Relaxed crystal structures

MnPd3Cu4 (Im-3m), relaxed in r2SCAN:
{"group": "Im-3m", "cell": {"a": 5.96}, "sites": [["Mn", "2a", 0, 0, 0], ["Pd", "6b", 0, 0.5, 0.5], ["Cu", "8c", 0.25, 0.25, 0.25]]}

MnPd3Ge2 (P-62m), relaxed in r2SCAN:
{"group": "P-62m", "cell": {"a": 6.632, "c": 7.2}, "sites": [["Mn", "3f", 0.4072, 0, 0], ["Pd", "3g", 0.3956, 0, 0.5], ["Pd", "6i", 0.7386, 0, 0.2441], ["Ge", "1a", 0, 0, 0], ["Ge", "1b", 0, 0, 0.5], ["Ge", "4h", "1/3", "2/3", 0.2625]]}
